Relaxed crystal structures

Y3BiO7 (Cmcm), relaxed in r2SCANh:
{"group": "Cmcm", "cell": {"a": 7.499, "b": 10.609, "c": 7.583}, "sites": [["Y", "4a", 0, 0, 0], ["Y", "8g", 0.2338, 0.2643, 0.25], ["Bi", "4b", 0, 0.5, 0], ["O", "4c", 0, 0.1372, 0.25], ["O", "4c", 0, 0.418, 0.25], ["O", "4c", 0, 0.8689, 0.25], ["O", "16h", 0.2062, 0.3738, 0.53]]}

Y12Bi3PO28 (C2/m), relaxed in r2SCANh:
{"group": "C2/m", "cell": {"a": 18.102, "b": 7.429, "c": 10.471, "beta": 124.54}, "sites": [["Y", "2a", 0, 0, 0], ["Y", "2d", 0, 0.5, 0.5], ["Y", "4i", 0.249, 0, 0.25], ["Y", "8j", 0.1221, 0.2604, 0.8817], ["Y", "8j", 0.1226, 0.229, 0.3943], ["Bi", "2b", 0, 0.5, 0], ["Bi", "4i", 0.2459, 0, 0.7486], ["P", "2c", 0, 0, 0.5], ["O", "4i", 0.112, 0, 0.5496], ["O", "4i", 0.125, 0, 0.9953], ["O", "4i", 0.1271, 0, 0.2664], ["O", "4i", 0.3741, 0, 0.9572], ["O", "4i", 0.3781, 0, 0.5101], ["O", "4i", 0.3828, 0, 0.2464], ["O", "8j", 0.0157, 0.2915, 0.1442], ["O", "8j", 0.0199, 0.1661, 0.6299], ["O", "8j", 0.2377, 0.2143, 0.8638], ["O", "8j", 0.2381, 0.2976, 0.367]]}

Y12Bi3PaO28 (C2/m), relaxed in r2SCANh:
{"group": "C2/m", "cell": {"a": 18.479, "b": 7.524, "c": 10.647, "beta": 124.65}, "sites": [["Y", "2a", 0, 0, 0], ["Y", "2d", 0, 0.5, 0.5], ["Y", "4i", 0.2499, 0, 0.2499], ["Y", "8j", 0.1254, 0.2349, 0.8629], ["Y", "8j", 0.1253, 0.2683, 0.3601], ["Bi", "2b", 0, 0.5, 0], ["Bi", "4i", 0.2509, 0, 0.7525], ["Pa", "2c", 0, 0, 0.5], ["O", "4i", 0.1237, 0, 0.988], ["O", "4i", 0.1247, 0, 0.2579], ["O", "4i", 0.1278, 0, 0.7189], ["O", "4i", 0.3721, 0, 0.5093], ["O", "4i", 0.3732, 0, 0.2419], ["O", "4i", 0.3752, 0, 0.7932], ["O", "8j", 0.0131, 0.2158, 0.3856], ["O", "8j", 0.0146, 0.2941, 0.8893], ["O", "8j", 0.2335, 0.2029, 0.6076], ["O", "8j", 0.2335, 0.2917, 0.1089]]}

Y12Bi3VO28 (C2/m), no spin, relaxed in r2SCANh:
{"group": "C2/m", "cell": {"a": 18.25, "b": 7.445, "c": 10.52, "beta": 124.59}, "sites": [["Y", "2a", 0, 0, 0], ["Y", "2d", 0, 0.5, 0.5], ["Y", "4i", 0.249, 0, 0.2501], ["Y", "8j", 0.1237, 0.2633, 0.8858], ["Y", "8j", 0.1234, 0.2301, 0.3929], ["Bi", "2b", 0, 0.5, 0], ["Bi", "4i", 0.2477, 0, 0.7484], ["V", "2c", 0, 0, 0.5], ["O", "4i", 0.119, 0, 0.5478], ["O", "4i", 0.1252, 0, 0.9953], ["O", "4i", 0.1257, 0, 0.2644], ["O", "4i", 0.3743, 0, 0.9567], ["O", "4i", 0.3775, 0, 0.509], ["O", "4i", 0.3801, 0, 0.2441], ["O", "8j", 0.0153, 0.2922, 0.143], ["O", "8j", 0.0191, 0.1809, 0.6363], ["O", "8j", 0.2366, 0.2113, 0.8624], ["O", "8j", 0.2361, 0.2948, 0.3644]]}

Y12Bi3SbO28 (C2/m), relaxed in r2SCANh:
{"group": "C2/m", "cell": {"a": 18.376, "b": 7.478, "c": 10.572, "beta": 124.77}, "sites": [["Y", "2a", 0, 0, 0], ["Y", "2d", 0, 0.5, 0.5], ["Y", "4i", 0.2498, 0, 0.2497], ["Y", "8j", 0.1243, 0.2326, 0.3907], ["Y", "8j", 0.124, 0.2646, 0.8869], ["Bi", "2b", 0, 0.5, 0], ["Bi", "4i", 0.2493, 0, 0.7502], ["Sb", "2c", 0, 0, 0.5], ["O", "4i", 0.1213, 0, 0.5474], ["O", "4i", 0.125, 0, 0.9948], ["O", "4i", 0.1259, 0, 0.2642], ["O", "4i", 0.3749, 0, 0.9576], ["O", "4i", 0.3762, 0, 0.5075], ["O", "4i", 0.3774, 0, 0.2408], ["O", "8j", 0.0155, 0.2932, 0.1421], ["O", "8j", 0.0167, 0.194, 0.6394], ["O", "8j", 0.2359, 0.2088, 0.862], ["O", "8j", 0.236, 0.2955, 0.3634]]}

Y12Bi3NbO28 (C2/m), relaxed in r2SCANh:
{"group": "C2/m", "cell": {"a": 18.37, "b": 7.472, "c": 10.569, "beta": 124.71}, "sites": [["Y", "2a", 0, 0, 0], ["Y", "2d", 0, 0.5, 0.5], ["Y", "4i", 0.2495, 0, 0.2496], ["Y", "8j", 0.1239, 0.232, 0.3911], ["Y", "8j", 0.1241, 0.265, 0.8871], ["Bi", "2b", 0, 0.5, 0], ["Bi", "4i", 0.2498, 0, 0.7501], ["Nb", "2c", 0, 0, 0.5], ["O", "4i", 0.1222, 0, 0.5478], ["O", "4i", 0.1253, 0, 0.264], ["O", "4i", 0.125, 0, 0.9948], ["O", "4i", 0.375, 0, 0.9579], ["O", "4i", 0.3764, 0, 0.5074], ["O", "4i", 0.377, 0, 0.241], ["O", "8j", 0.0156, 0.293, 0.1421], ["O", "8j", 0.0172, 0.1941, 0.64], ["O", "8j", 0.2354, 0.2945, 0.3629], ["O", "8j", 0.2359, 0.2085, 0.8617]]}

Y12Bi3AsO28 (C2/m), relaxed in r2SCANh:
{"group": "C2/m", "cell": {"a": 18.216, "b": 7.446, "c": 10.513, "beta": 124.57}, "sites": [["Y", "2a", 0, 0, 0], ["Y", "2d", 0, 0.5, 0.5], ["Y", "4i", 0.2493, 0, 0.25], ["Y", "8j", 0.1233, 0.2305, 0.3928], ["Y", "8j", 0.1232, 0.2623, 0.8844], ["Bi", "2b", 0, 0.5, 0], ["Bi", "4i", 0.2475, 0, 0.7493], ["As", "2c", 0, 0, 0.5], ["O", "4i", 0.1164, 0, 0.5494], ["O", "4i", 0.1251, 0, 0.9955], ["O", "4i", 0.1267, 0, 0.2655], ["O", "4i", 0.3744, 0, 0.9572], ["O", "4i", 0.3774, 0, 0.5092], ["O", "4i", 0.3807, 0, 0.2442], ["O", "8j", 0.0155, 0.2922, 0.1433], ["O", "8j", 0.0185, 0.1784, 0.6347], ["O", "8j", 0.237, 0.212, 0.8632], ["O", "8j", 0.2373, 0.2966, 0.3656]]}
